Relaxed point defects in AcAl2N3 (Cmc21)

Each is one defect in a periodic cell, named by the atoms that it adds and removes. Nearby atoms may have rearranged, and its site needn't be the most stable one. Unless it was free, the lattice is the bulk crystal's, which may come from another functional.

One N vacancy (Ac12Al24N35, net moment 1 μB), relaxed in r2SCAN:
71
Lattice="10.2642 0 0 -5.1321 8.8824 5.376 -10.2642 17.7649 21.504" pbc="T T T"
N 2.821 2.252 1.824
N 7.443 2.252 1.824
N 5.132 4.217 2.569
Al 3.26 3.897 2.678
Al 7.005 3.897 2.678
N -2.268 6.657 4.504
N 2.268 6.657 4.504
Ac 5.132 4.692 5.247
N 5.132 7.562 5.25
N 0 4.684 5.266
Ac 0 7.632 5.252
Al -1.869 5.014 5.361
Al 1.869 5.014 5.361
Al -3.286 7.971 5.354
Al 3.286 7.971 5.354
N -2.889 8.167 7.196
N 2.889 8.167 7.196
Ac 5.132 7.079 7.919
N 0 7.271 7.937
Ac 0 10.154 7.939
Al -1.857 6.864 8.05
Al 1.857 6.864 8.05
Al -3.248 9.782 8.063
Al 3.248 9.782 8.063
N -2.877 9.607 9.888
N 2.877 9.607 9.888
N -2.252 12.576 9.893
N 2.252 12.576 9.893
N 0 10.539 10.634
Ac -5.132 10.592 10.658
Al -1.86 10.931 10.739
Al 1.86 10.931 10.739
N -2.253 11.139 12.575
N 2.253 11.139 12.575
N -7.414 14.111 12.574
N -2.85 14.111 12.574
Ac -5.132 13.111 13.282
N 0 13.134 13.334
Al -1.862 12.78 13.431
Al 1.862 12.78 13.431
N -7.373 15.535 15.263
N -2.891 15.535 15.263
N -5.132 13.489 16.025
Ac 0 13.569 16.031
N 0 16.39 16
Ac -5.132 16.55 16.006
Al -6.988 13.887 16.112
Al -3.276 13.887 16.112
Al -8.418 16.828 16.106
Al -1.847 16.828 16.106
N -8.02 17.074 17.946
N -2.244 17.074 17.946
N -5.132 16.106 18.693
Ac 0 16.057 18.696
Ac -5.132 19.031 18.704
N -10.264 19.148 18.747
Al -7.008 15.759 18.795
Al -3.256 15.759 18.795
Al -8.404 18.718 18.804
Al -1.86 18.718 18.804
N -8.01 18.497 20.64
N -2.254 18.497 20.64
N -7.4 21.449 20.642
N -2.864 21.449 20.642
Ac -10.264 19.566 21.322
N -5.132 19.441 21.416
Al -7.001 19.808 21.49
Al -3.263 19.808 21.49
N -12.552 22.998 23.321
N -7.976 22.998 23.321
Ac -10.264 22.064 24.095
